Relaxed structures: amorphous SiO2/HfO2 with an oxide layer of 50% Ce and 50% La

Each slab has the added oxide between SiO2 below and HfO2 above. Learned potentials melted, quenched and relaxed it. DFT then relaxed only its middle, for up to 12 steps.

A slab (Ce4Hf24La4O110Si24), relaxed in r2SCAN:
166
Lattice="10.5 0 0 0 10.5 0 0 0 30" pbc="T T F"
O 4.412 6.795 5.478
O 7.144 5.593 5.579
O 6.762 8.245 5.617
O 9.366 8.758 5.626
O 7.743 0.365 5.811
O 1.712 7.989 5.808
O 1.966 5.513 6.013
Si 6.051 6.814 5.992
O 9.973 4.476 6.06
Si 2.872 6.86 6.198
Si 7.913 9.271 6.206
O 7.751 3.126 6.356
Si 8.308 4.665 6.382
Si 0.274 8.526 6.445
O 5.55 1.588 6.487
Si 7.18 1.645 6.686
Si 0.908 4.649 6.919
O 0.64 10.018 6.937
O 3.124 0.401 7.038
O 1.903 3.441 7.442
Si 4.538 0.977 7.605
O 5.881 6.712 7.604
O 10.245 7.582 7.645
O 8.402 5.485 7.78
O 3.268 7.054 7.776
Si 1.796 0.036 7.908
O 7.734 9.245 7.855
O 4.245 4.676 7.98
O 7.498 1.3 8.264
O 0.429 5.288 8.352
Si 4.544 6.226 8.362
Si 9.655 6.299 8.43
Si 3.195 3.532 8.454
O 5.365 10.351 8.455
O 4.045 2.17 8.563
O 1.057 1.199 8.802
Si 6.973 10.341 8.813
O 2.264 9.379 8.953
O 2.728 4.334 9.845
O 9.227 6.729 9.897
O 4.507 6.279 9.962
Si 0.688 0.833 10.404
O 2.039 7.132 10.428
O 7.145 10.121 10.365
Si 2.201 8.774 10.453
Si 3.037 5.796 10.648
O 9.621 1.102 10.736
La 6.314 3.47 10.795
O 0.986 9.794 10.943
O 7.401 5.322 11.248
O 1.544 1.915 11.252
Si 8.487 6.506 11.337
O 3.548 9.104 11.277
O 7.807 7.933 11.712
Si 7.262 9.425 11.841
O 7.872 2.453 12.151
O 4.846 2.719 12.202
O 3.294 5.498 12.162
Si 8.999 1.301 12.263
O 9.621 6.241 12.444
O 0.51 4.053 12.56
O 5.837 9.391 12.569
Si 1.112 2.565 12.682
O 8.305 10.359 12.687
Si 4.198 9.4 12.753
O 3.8 0.419 13.151
O 10.319 1.647 13.202
Si 4.008 2.004 13.413
Si 10.272 5.184 13.495
O 2.462 2.596 13.579
O 3.697 8.349 13.84
Ce 7.064 3.552 14.434
La 3.227 5.958 14.364
O 9.149 4.588 14.494
O 0.846 5.891 14.465
O 4.863 2.326 14.738
O 5.708 5.241 14.672
O 7.911 1.864 15.037
La 7.691 9.227 15.828
O 5.502 10.142 15.829
O 10.044 10.076 16.041
O 4.221 6.984 16.212
O 1.514 8.103 16.25
Ce 3.563 9.023 16.28
La 9.903 1.931 16.593
O 6.443 3.612 16.627
O 1.117 3.784 16.558
O 2.753 0.387 16.732
Hf 5.562 5.551 16.701
Ce 10.412 5.552 16.7
Ce 5.535 1.561 16.785
O 6.932 7.163 16.897
Si 0.261 8.887 16.893
O 9.58 7.738 16.994
O 3.814 4.558 17.097
O 7.596 0.407 17.252
O 8.955 4.12 17.301
Hf 2.461 3.769 18.285
O 0.729 9.552 18.362
O 3.836 2.011 18.452
O 1.159 2.068 18.626
O 1.193 5.379 18.599
O 3.606 9.215 18.564
O 6.263 5.446 18.717
Hf 2.531 0.399 18.828
O 8.947 1.974 18.783
O 6.301 9.142 18.833
O 6.437 2.107 18.9
Hf 7.477 7.343 18.863
Hf 7.815 3.816 19.017
O 8.91 5.949 19.202
Hf 7.717 0.239 19.32
O 8.754 8.846 19.34
O 3.857 4.013 19.991
Hf 4.862 9.055 20.234
Hf 10.398 2.102 20.288
Hf 4.975 2.2 20.294
Hf 0.064 5.465 20.294
O 3.971 7.243 20.326
Hf 10.473 9.209 20.298
O 3.895 0.423 20.427
Hf 5.033 5.617 20.397
O 9.204 3.804 20.451
O 1.278 0.303 20.652
O 9.257 0.387 20.659
O 6.535 7.249 20.714
O 0.748 7.36 20.72
O 6.39 0.378 20.814
O 1.205 3.777 20.756
O 6.407 3.844 20.786
O 0.014 2.085 22.405
O 5.26 2.086 22.43
O 0.012 5.584 22.405
O 5.259 5.585 22.428
O 0.012 9.084 22.405
O 5.259 9.085 22.429
O 2.542 2.078 22.615
O 7.787 2.087 22.613
O 2.541 5.58 22.612
O 7.786 5.585 22.614
O 2.542 9.081 22.615
O 7.784 9.086 22.616
Hf 1.427 0.33 22.893
Hf 6.672 0.336 22.91
Hf 1.427 3.829 22.891
Hf 6.672 3.835 22.911
Hf 1.427 7.33 22.891
Hf 6.672 7.334 22.911
Hf 4.007 2.079 24.012
Hf 9.264 2.084 23.993
Hf 4.006 5.579 24.01
Hf 9.264 5.583 23.993
Hf 4.007 9.079 24.012
Hf 9.263 9.084 23.993
O 0.055 0.334 24.361
O 2.859 0.329 24.433
O 5.302 0.333 24.385
O 8.116 0.337 24.428
O 0.057 3.831 24.361
O 2.859 3.829 24.428
O 5.303 3.833 24.387
O 8.117 3.836 24.429
O 0.056 7.335 24.36
O 2.859 7.329 24.429
O 5.303 7.331 24.386
O 8.117 7.334 24.427

A slab (Ce4Hf24La4O110Si24), relaxed in r2SCAN:
166
Lattice="10.5 0 0 0 10.5 0 0 0 29" pbc="T T F"
O 4.008 6.889 5.015
O 1.86 5.415 5.141
O 0.987 2.714 5.152
O 1.375 8.033 5.198
O 0.278 0.039 5.345
O 5.607 4.732 5.385
O 6.736 7.254 5.399
Si 2.464 6.873 5.611
O 9.162 8.438 5.553
O 5.872 1.86 5.736
Si 5.41 6.345 5.709
Si 0.933 4.253 5.774
O 9.908 4.815 5.88
Si 0.179 8.973 5.851
Si 1.073 1.298 6.004
O 6.916 9.828 5.998
O 2.594 0.757 6.225
Si 6.163 3.413 6.202
O 7.766 3.491 6.221
Si 7.649 8.38 6.19
Si 6.219 0.589 6.733
Si 8.824 4.387 7.02
O 2.664 7.051 7.231
O 1.383 4.031 7.303
O 5.21 6.527 7.307
O 4.829 0.07 7.429
O 0.377 8.959 7.45
O 0.527 1.597 7.534
Si 3.307 0.58 7.68
O 5.564 3.476 7.703
O 8.032 5.595 7.7
O 7.292 1.156 7.845
O 7.77 8.082 7.8
Si 3.836 6.4 8.158
O 3.392 2.081 8.303
Si 0.557 3.048 8.282
O 9.531 3.603 8.26
O 3.46 4.846 8.281
Si 4.21 3.451 8.566
O 2.446 10.055 8.643
Si 0.986 9.353 8.9
Si 7.396 0.809 9.429
Ce 8.145 6.832 9.387
O 1.198 3.214 9.724
O 3.766 6.926 9.688
O 1.025 8.013 9.834
O 0.024 10.299 9.786
O 7.312 9.765 9.895
O 5.946 1.332 9.975
O 8.695 1.541 10.101
O 6.182 7.26 10.076
O 4.59 3.546 10.175
O 7.955 5.093 10.694
Si 9.892 0.773 10.918
Si 5.316 2.343 11.042
O 10.043 6.338 11.132
Ce 5.692 8.859 11.099
Si 1.04 3.181 11.349
Si 0.731 7.441 11.339
Ce 3.779 5.683 11.541
O 0.621 1.611 11.569
O 4.187 1.471 11.811
O 10.162 3.877 11.845
Si 9.13 5.096 11.783
O 2.342 3.929 11.946
O 6.423 2.926 11.998
O 2.068 6.83 11.967
O 7.794 8.246 12.087
O 9.116 0.078 12.165
O 0.039 8.499 12.342
O 5.031 7.187 12.466
Si 9.056 9.066 12.743
Si 4.104 0.837 13.307
O 8.485 5.242 13.275
O 4.497 9.774 13.25
O 2.612 1.203 13.876
O 5.55 4.869 13.93
Ce 7.057 3.303 13.988
La 6.953 6.892 13.953
O 5.215 1.621 14.258
O 8.775 9.004 14.324
O 8.513 2.043 14.625
Si 2.303 1.3 15.493
O 2.909 6.717 15.496
La 4.013 8.569 15.64
La 3.889 4.796 15.686
La 9.061 0.315 15.825
O 1.226 0.166 15.949
O 3.769 0.684 16.018
Si 5.317 1.345 15.997
O 2.055 2.849 15.955
O 5.9 6.949 15.986
O 6.334 0.06 16.094
O 5.944 2.911 16.112
O 7.659 5.011 17.719
O 2.51 8.524 17.709
O 7.712 8.577 17.736
O 7.716 1.494 17.831
O 10.362 1.469 17.755
O 2.492 5.016 17.756
O 5.141 4.96 17.812
O 0.015 5.064 17.796
O 10.486 8.509 17.791
O 5.162 1.473 17.854
O 5.155 8.618 17.864
Hf 6.505 6.789 17.974
O 2.358 1.479 18.064
Hf 1.326 3.264 18.064
Hf 6.553 3.299 18.149
Hf 1.286 6.766 18.113
Hf 1.3 10.234 18.136
Hf 6.54 10.229 18.216
Hf 9.135 5.035 19.276
Hf 9.133 8.508 19.318
Hf 3.835 1.494 19.427
Hf 9.143 1.537 19.361
Hf 3.87 5.024 19.382
Hf 3.857 8.504 19.393
O 8.036 6.774 19.47
O 2.763 3.314 19.578
O 8.04 3.301 19.571
O 2.72 6.767 19.562
O 2.754 10.189 19.64
O 8.041 10.251 19.619
O 0.068 3.241 19.741
O 5.295 6.763 19.731
O 5.303 3.251 19.794
O 0.075 6.782 19.766
O 0.061 10.274 19.779
O 5.282 10.287 19.843
O 4.164 1.512 21.479
O 9.415 1.515 21.468
O 4.164 5.011 21.479
O 9.418 5.017 21.465
O 4.16 8.519 21.48
O 9.414 8.525 21.465
O 1.446 1.516 21.671
O 6.692 1.513 21.673
O 1.447 5.013 21.667
O 6.692 5.016 21.665
O 1.444 8.517 21.672
O 6.69 8.516 21.666
Hf 0.334 6.765 21.948
Hf 0.332 3.264 21.95
Hf 5.579 3.264 21.959
Hf 5.578 6.765 21.96
Hf 0.33 10.268 21.953
Hf 5.576 10.265 21.962
Hf 8.169 5.016 23.05
Hf 2.916 1.512 23.065
Hf 8.17 1.514 23.056
Hf 2.915 5.011 23.063
Hf 2.914 8.514 23.066
Hf 8.167 8.516 23.051
O 4.212 3.26 23.435
O 9.463 3.266 23.421
O 4.213 6.763 23.436
O 9.465 6.768 23.418
O 4.212 10.264 23.441
O 9.463 10.268 23.428
O 1.768 3.265 23.486
O 7.023 3.268 23.481
O 1.771 6.762 23.481
O 7.024 6.767 23.479
O 1.768 10.266 23.486
O 7.022 10.263 23.484

A slab (Ce4Hf24La4O110Si24), relaxed in r2SCAN:
166
Lattice="10.5 0 0 0 10.5 0 0 0 30" pbc="T T F"
O 7.545 0.778 5.44
O 10.329 0.141 5.556
O 1.851 8.677 5.668
O 4.796 1.503 5.784
O 2.276 0.732 5.934
O 2.401 5.958 5.886
O 6.737 3.185 5.952
Si 8.825 0.057 6.168
Si 6.364 1.635 6.197
O 4.416 7.71 6.169
O 8.548 8.969 6.163
Si 2.773 7.508 6.321
Si 1.202 10.078 6.261
O 2.776 3.269 6.444
O 6.147 5.694 6.363
Si 3.366 1.736 6.551
O 0.393 4.509 6.9
Si 2.027 4.667 6.853
Si 6.69 4.343 7.064
O 9.346 6.672 7.104
Si 5.548 6.995 7.125
Si 8.456 7.984 7.429
O 8.212 4.478 7.607
O 6.854 7.806 7.637
O 8.913 0.657 7.7
Si 9.656 5.201 7.715
O 6.475 1.238 7.779
O 2.497 7.604 7.92
O 0.888 9.844 7.851
O 3.584 1.217 8.066
O 5.593 3.934 8.206
O 2.55 5.073 8.341
O 4.798 6.534 8.485
O 9.142 8.653 8.733
Si 7.773 1.135 8.762
Si 3.217 6.475 8.831
Si 0.05 9.358 9.154
O 10.115 5.268 9.263
O 8.525 2.46 9.379
Si 4.015 0.969 9.6
Si 5.598 3.728 9.815
O 4.894 10.117 9.77
O 7.452 0.194 9.997
O 10.437 0.303 10.005
O 5.034 2.192 10.085
Si 8.665 3.856 10.18
O 7.101 4.283 10.267
O 1.095 8.792 10.302
O 2.801 6.613 10.358
O 2.642 0.669 10.451
Si 6.234 9.844 10.639
O 4.605 4.644 10.662
O 6.623 8.279 10.746
Si 1.28 10.387 10.863
La 1.201 5.441 11.352
O 9.437 3.9 11.555
O 1.426 3.051 12.046
O 6.074 10.236 12.217
Si 4.78 4.857 12.285
O 0.925 0.004 12.426
O 5.063 6.42 12.563
Ce 6.361 7.94 12.835
O 5.887 3.875 12.861
O 3.262 4.623 12.871
O 3.759 2.01 13.033
Si 2.647 3.11 13.144
Ce 10.179 2.553 13.477
O 0.635 6.025 13.517
La 5.92 1.735 13.665
O 2.824 9.918 14.033
Si 1.204 10.008 13.973
O 8.39 1.826 14.081
O 0.663 8.524 14.294
O 1.753 3.169 14.513
O 7.342 7.069 14.593
O 5.159 8.746 14.675
O 0.38 0.611 14.805
Si 0.877 6.983 14.788
Si 4.002 9.816 15.134
O 9.786 3.765 15.404
O 4.646 0.745 15.49
O 2.254 6.686 15.639
O 6.455 4.403 15.721
O 7.629 9.853 15.749
Ce 8.37 5.223 15.875
O 10.237 6.679 15.953
Hf 6.681 8.232 16.087
La 8.994 0.966 16.436
O 3.332 9.31 16.519
O 3.589 3.201 16.628
Ce 1.575 4.219 16.555
O 0.719 2.154 17.219
Hf 5.462 3.52 17.166
O 7.945 7.079 17.189
O 6.9 2.048 17.253
O 5.302 7.387 17.424
Hf 3.165 7.454 17.45
La 3.225 0.992 17.666
O 1.156 8.456 17.899
O 0.181 5.119 18.093
O 2.612 5.619 18.077
Hf 10.249 7.065 18.12
O 8.007 4.73 18.356
O 5.331 4.944 18.549
O 5.102 10.298 18.625
O 8.156 10.309 18.606
Hf 6.791 6.397 18.827
Si 0.625 2.019 18.87
O 4.784 2.394 18.931
Hf 6.602 1.078 19.035
O 1.273 0.528 19.064
O 1.712 3.143 19.297
O 9.607 2.292 19.361
O 3.358 8.098 19.361
O 8.775 7.362 19.458
Hf 1.535 5.115 19.904
O 0.907 7.08 19.911
Hf 8.539 3.859 20.125
O 6.407 7.876 20.099
Hf 1.484 9.119 20.069
Hf 4.83 9.135 20.244
O 6.886 2.619 20.308
Hf 5.104 3.882 20.303
Hf 8.308 9.11 20.253
O 3.384 4.957 20.734
O 6.749 5.143 20.678
O 10.156 9.773 20.684
O 10.165 4.844 20.752
O 3.146 10.178 20.779
O 6.645 10.338 20.765
O 1.456 3.765 22.392
O 4.957 3.764 22.389
O 8.459 3.766 22.387
O 1.449 9.016 22.384
O 4.958 9.014 22.384
O 8.468 9.016 22.384
O 1.456 1.043 22.579
O 4.957 1.04 22.58
O 8.459 1.043 22.576
O 1.454 6.291 22.58
O 4.955 6.289 22.581
O 8.456 6.292 22.576
Hf 3.204 5.175 22.874
Hf 6.707 5.176 22.871
Hf 10.204 5.174 22.872
Hf 3.204 10.429 22.868
Hf 6.71 10.427 22.866
Hf 10.207 10.424 22.869
Hf 1.456 2.509 23.974
Hf 4.957 2.511 23.971
Hf 8.459 2.51 23.97
Hf 1.453 7.763 23.968
Hf 4.957 7.762 23.968
Hf 8.458 7.762 23.967
O 3.207 3.805 24.347
O 6.708 3.804 24.342
O 10.203 3.802 24.346
O 3.203 9.055 24.336
O 6.709 9.055 24.336
O 10.207 9.054 24.347
O 3.206 1.363 24.395
O 6.708 1.363 24.394
O 10.207 1.359 24.397
O 3.205 6.616 24.396
O 6.707 6.614 24.395
O 10.204 6.61 24.396

A slab (Ce4Hf24La4O110Si24), relaxed in r2SCAN:
166
Lattice="10.5 0 0 0 10.5 0 0 0 29" pbc="T T F"
O 3.939 5.173 5.079
O 6.318 6.711 5.056
O 8.316 8.392 5.235
O 1.421 1.264 5.31
O 9.181 1.003 5.376
O 1.202 4.577 5.374
O 3.978 0.631 5.511
O 5.67 9.144 5.543
O 0.269 9.429 5.511
O 8.992 4.563 5.573
O 10.44 6.802 5.582
O 6.534 1.057 5.735
Si 5.37 5.598 5.748
Si 6.825 8.054 5.817
Si 0.126 0.5 5.893
O 6.305 4.277 5.904
Si 9.786 8.22 5.941
Si 2.709 4.539 5.967
Si 10.389 5.257 6.055
Si 5.329 0.082 6.185
Si 2.78 1.459 6.179
O 3.137 3.019 6.264
Si 7.97 1.132 6.457
Si 7.769 4.099 6.562
O 8.038 2.604 7.093
O 4.993 6.322 7.148
O 2.613 5.385 7.351
O 7.034 8.044 7.446
O 0.086 0.824 7.506
O 9.595 8.329 7.556
O 8.042 10.459 7.569
O 2.591 0.856 7.68
O 10.423 5.112 7.69
O 5.168 0.045 7.808
O 7.86 4.992 7.912
Si 8.206 8.943 8.135
Si 3.793 6.082 8.191
Si 1.27 0.757 8.607
Si 9.235 4.966 8.782
O 3.312 7.378 9.019
O 4.402 5.08 9.35
Si 4.839 0.353 9.351
O 1.056 9.962 9.539
O 1.43 2.012 9.64
O 9.263 6.324 9.666
O 8.016 8.613 9.711
O 6.442 3.437 9.793
O 9.641 3.823 9.812
O 6.319 0.672 9.865
O 3.942 1.587 9.912
O 4.299 9.535 10.097
Si 5.752 4.852 10.244
O 6.731 6.168 10.175
Si 8.07 7.118 10.396
Si 3.599 8.129 10.442
Si 6.838 2.022 10.52
O 8.434 1.754 10.571
Si 2.588 1.883 10.808
Si 9.373 2.955 11.146
O 2.167 8.373 11.204
Si 1.264 9.744 11.161
O 2.244 0.492 11.646
O 4.422 7.405 11.609
O 5.35 4.769 11.809
O 2.774 3.056 11.894
O 6.246 2.078 12.043
O 0.105 2.489 12.005
O 8.274 7.228 11.983
O 0.007 9.567 12.096
O 8.293 3.743 12.159
La 3.101 5.331 12.498
Si 7.333 2.716 13.049
Ce 6.666 6.058 13.222
Ce 4.689 9.223 13.506
O 8.172 1.443 13.636
O 6.482 8.235 13.698
La 9.364 8.68 13.821
La 1.229 2.406 13.939
O 4.608 6.121 14.032
O 6.755 3.705 14.168
O 1.705 4.816 14.313
O 5.522 0.261 14.564
O 9.478 6.492 14.593
O 2.287 0.516 14.706
Si 8.699 1.541 15.178
O 0.929 8.295 15.215
O 9.601 2.863 15.266
O 3.879 8.544 15.313
O 6.858 5.924 15.408
O 9.405 0.126 15.509
Ce 0.508 6.069 15.831
O 7.369 1.856 16.121
Hf 7.46 4.111 16.095
Hf 2.19 9.623 16.082
Ce 4.799 6.486 16.22
Hf 6.013 0.243 16.487
O 7.431 9.44 16.746
O 8.932 4.849 17.109
O 3.323 5.528 17.084
O 4.081 0.15 17.228
O 0.875 0.077 17.401
O 5.979 4.402 17.379
Hf 9.292 9.83 17.519
O 10.021 8.001 17.692
O 2.362 8.258 17.75
O 0.77 5.047 17.918
O 5.402 7.989 17.927
O 6.161 1.2 18.362
O 9.312 1.184 18.458
O 2.547 2.157 18.752
Hf 9.564 4.729 18.987
Hf 4.146 0.994 19.061
Hf 0.889 1.088 19.186
La 2.593 4.578 19.209
O 7.709 6.158 19.224
Hf 0.846 7.981 19.227
Hf 3.772 8.283 19.196
Hf 6.285 4.626 19.344
O 7.944 9.668 19.311
O 7.869 3.34 19.432
Hf 6.844 7.992 19.359
Hf 7.68 1.266 19.577
O 2.722 10.103 19.595
O 0.077 3.014 19.814
O 2.517 6.849 19.775
O 0.032 9.783 19.838
O 4.945 3.042 19.853
O 5.175 6.409 19.872
O 10.288 6.398 19.912
O 5.216 9.698 19.9
O 1.225 1.15 21.478
O 6.476 1.15 21.48
O 1.226 4.659 21.476
O 6.476 4.655 21.48
O 1.227 8.157 21.477
O 6.476 8.156 21.479
O 3.948 1.16 21.673
O 9.198 1.161 21.673
O 3.949 4.659 21.674
O 9.197 4.66 21.672
O 3.948 8.158 21.672
O 9.2 8.158 21.673
Hf 5.063 2.91 21.966
Hf 10.312 2.911 21.962
Hf 5.064 6.41 21.963
Hf 10.314 6.409 21.96
Hf 5.064 9.909 21.962
Hf 10.314 9.909 21.961
Hf 2.478 1.156 23.062
Hf 7.728 1.157 23.064
Hf 2.477 4.658 23.062
Hf 7.729 4.658 23.064
Hf 2.478 8.158 23.062
Hf 7.73 8.157 23.063
O 1.185 2.91 23.432
O 6.435 2.908 23.437
O 1.184 6.41 23.434
O 6.435 6.412 23.436
O 1.185 9.909 23.434
O 6.436 9.91 23.435
O 3.626 2.908 23.49
O 8.876 2.91 23.489
O 3.626 6.408 23.487
O 8.877 6.407 23.488
O 3.625 9.908 23.486
O 8.877 9.908 23.486

A slab (Ce4Hf24La4O110Si24), relaxed in r2SCAN:
166
Lattice="10.5 0 0 0 10.5 0 0 0 30" pbc="T T F"
O 1.486 5.811 5.399
O 1.448 0.438 5.693
O 2.027 2.975 5.655
O 0.643 8.482 5.755
O 9.312 0.175 6.074
O 3.98 1.221 6.07
Si 1.259 4.335 6.112
O 6.756 0.891 6.236
O 10.128 4.132 6.152
Si 1.515 7.2 6.308
O 5.111 9.277 6.316
Si 0.287 9.986 6.315
Si 2.407 1.551 6.389
O 3.102 7.544 6.522
Si 5.26 0.381 6.641
Si 8.188 0.898 7.048
Si 4.492 8.036 7.2
O 7.865 5.227 7.329
O 8.543 2.497 7.375
Si 9.067 4.085 7.407
O 5.612 6.841 7.395
O 1.867 4.511 7.615
O 0.76 6.857 7.714
O 0.387 9.993 7.938
O 2.063 1.444 8.019
O 5.217 0.581 8.242
Si 6.961 6.324 8.194
O 8.077 10.421 8.393
Si 0.943 5.465 8.535
O 7.754 7.709 8.627
O 10.018 4.666 8.658
O 4.125 8.691 8.657
Si 0.948 0.635 8.939
Si 4.861 9.972 9.35
Si 7.698 9.161 9.382
O 6.383 5.524 9.479
O 0.229 1.858 9.735
O 1.622 5.5 9.987
O 6.198 9.359 9.955
O 5.273 3.174 10.242
O 1.533 10.28 10.2
O 4.172 0.561 10.369
Si 6.183 4.475 10.709
O 1.295 7.861 10.725
O 2.621 2.754 10.804
O 8.496 9.122 10.793
Si 4.156 2.119 10.865
Si 0.991 2.447 11.084
O 7.78 4.152 11.117
O 9.792 6.089 11.076
Si 0.908 6.378 11.141
Si 1.635 9.261 11.472
O 10.46 3.637 11.553
Si 9.207 4.67 11.73
O 5.463 5.204 11.96
O 3.119 9.287 12.133
O 1.083 1.411 12.303
O 4.696 1.946 12.391
Si 8.029 9.391 12.359
O 1.366 6.037 12.664
O 8.665 0.286 12.807
O 6.46 9.145 12.758
O 0.612 9.237 12.757
O 8.909 5.214 13.251
La 6.693 6.653 13.326
O 8.653 8.129 13.257
Ce 10.471 0.573 13.871
Si 5.24 2.189 13.877
La 3.388 5.397 13.888
Ce 4.357 9.53 13.854
O 4.593 7.401 14.013
O 6.832 1.923 14.135
Ce 10.211 6.899 14.075
O 4.911 3.673 14.421
O 10.492 2.68 14.537
O 4.459 1.11 14.796
O 1.663 7.18 15.222
O 2.608 9.657 15.197
O 2.217 3.744 15.534
O 8.747 0.84 15.647
Si 7.522 1.917 15.618
O 6.818 6.272 15.627
O 0.054 9.255 15.75
Si 0.844 2.912 15.86
Si 1.592 8.679 15.91
O 7.913 3.43 15.995
O 9.743 6.108 16.013
O 3.955 5.659 16.179
O 0.971 1.429 16.628
O 6.449 1.365 16.737
La 4.513 3.143 16.727
O 5.367 8.844 16.697
Hf 8.104 5.213 16.791
Hf 5.366 6.84 17.033
Hf 9.664 0.042 17.246
O 0.304 3.752 17.175
La 1.762 5.699 17.254
O 1.741 8.356 17.517
O 6.04 4.707 17.761
Hf 5.968 10.268 17.946
O 8.052 9.58 18.007
O 2.998 3.886 18.336
O 7.176 6.827 18.252
O 9.15 1.608 18.351
O 4.217 0.904 18.513
O 3.835 6.977 18.5
O 8.629 4.666 18.71
Ce 1.139 2.417 18.837
O 0.541 10.492 18.918
O 10.043 7.816 19.425
Hf 1.267 8.785 19.387
O 1.031 4.819 19.598
Hf 8.071 8.111 19.626
O 5.863 8.863 19.561
O 6.505 1.067 19.68
Hf 6.699 4.835 19.675
O 5.167 3.442 20.008
Hf 8.482 1.316 20.168
Hf 3.428 4.689 20.183
Hf 4.666 1.567 20.29
Hf 9.722 4.64 20.347
Hf 4.317 7.809 20.271
O 10.264 2.677 20.404
O 5.224 5.978 20.444
O 2.833 9.403 20.518
O 2.792 2.745 20.707
O 7.806 3.202 20.727
O 8.03 6.227 20.716
O 8.198 9.863 20.741
O 2.662 6.491 20.786
O 3.975 1.11 22.38
O 9.222 1.119 22.368
O 3.979 4.612 22.377
O 9.224 4.617 22.371
O 3.979 8.105 22.383
O 9.226 8.114 22.372
O 1.448 1.105 22.564
O 6.695 1.12 22.571
O 1.449 4.605 22.565
O 6.697 4.622 22.576
O 1.453 8.104 22.57
O 6.697 8.117 22.575
Hf 2.565 2.857 22.857
Hf 7.81 2.869 22.856
Hf 2.567 6.353 22.86
Hf 7.812 6.368 22.86
Hf 2.565 9.856 22.862
Hf 7.81 9.869 22.855
Hf 5.226 1.115 23.965
Hf 10.475 1.107 23.951
Hf 5.226 4.615 23.967
Hf 10.476 4.605 23.955
Hf 5.228 8.112 23.969
Hf 10.477 8.106 23.956
O 3.932 2.864 24.334
O 9.183 2.865 24.328
O 3.929 6.357 24.342
O 9.181 6.363 24.333
O 3.929 9.862 24.341
O 9.179 9.869 24.326
O 1.124 2.854 24.378
O 6.375 2.866 24.387
O 1.121 6.352 24.379
O 6.374 6.369 24.393
O 1.12 9.855 24.379
O 6.372 9.866 24.384
